Relaxed point defects in Zr3O (R-3c)

Each is one defect in a periodic cell, named by the atoms that it adds and removes. Nearby atoms may have rearranged, and its site needn't be the most stable one. Unless it was free, the lattice is the bulk crystal's, which may come from another functional.

One interstitial Si atom (O16SiZr48), relaxed in r2SCAN with the lattice free:
65
Lattice="5.6886 9.853 0 5.6886 -9.853 0 0 26.2747 -10.4346" pbc="T T T"
O 5.691 26.275 -10.42
Zr 9.268 23.094 -9.265
Zr 1.148 24.767 -9.265
Zr 6.656 30.963 -9.265
Zr 3.835 16.402 -9.123
Zr 6.603 18.087 -9.103
Zr 3.833 19.726 -9.103
Zr 9.48 19.75 -9.123
Zr 6.637 21.306 -9.103
Zr 3.758 22.966 -9.123
Zr 6.624 24.694 -9.092
Zr 3.856 26.257 -9.092
Zr 6.593 27.873 -9.092
Si 5.691 13.137 -7.993
O 2.831 14.812 -7.804
O 5.691 19.706 -7.801
O 11.359 19.677 -7.804
O 2.883 24.629 -7.804
Zr 4.701 8.239 -6.494
Zr 7.558 9.823 -6.504
Zr 1.887 13.178 -6.504
Zr 10.428 14.73 -6.494
Zr 1.943 16.444 -6.494
Zr 7.628 16.412 -6.504
Zr 4.705 18.122 -6.493
Zr 7.555 19.644 -6.493
Zr 4.813 21.352 -6.493
Zr 4.778 11.408 -6.376
Zr 7.645 13.211 -6.376
Zr 4.65 14.793 -6.376
O 8.521 8.244 -5.198
O 0.038 13.133 -5.198
O 8.513 18.035 -5.198
O 5.691 13.137 -5.048
Zr 3.877 3.24 -3.878
Zr 6.619 4.935 -3.901
Zr 3.812 6.582 -3.901
Zr 9.48 6.662 -3.878
Zr 0.953 8.166 -3.898
Zr 6.641 8.189 -3.901
Zr 3.716 9.804 -3.878
Zr 9.444 9.873 -3.898
Zr 0.988 11.52 -3.898
Zr 6.69 11.55 -3.861
Zr 3.816 13.066 -3.861
Zr 6.566 14.797 -3.861
O 5.648 -3.266 -2.586
O 2.884 1.671 -2.586
O 5.691 6.569 -2.599
O 2.853 11.449 -2.586
Zr 7.499 -3.322 -1.316
Zr 4.755 -1.63 -1.267
Zr 7.571 0.004 -1.267
Zr 1.91 0.095 -1.316
Zr 4.748 1.626 -1.267
Zr 7.664 3.227 -1.316
Zr 1.948 3.304 -1.304
Zr 4.692 4.987 -1.291
Zr 10.39 4.959 -1.304
Zr 7.561 6.495 -1.291
Zr 4.82 8.225 -1.291
Zr 4.736 11.443 -1.304
O 8.489 -4.915 -0.005
O 0.036 0.034 -0.005
O 8.548 4.88 -0.005
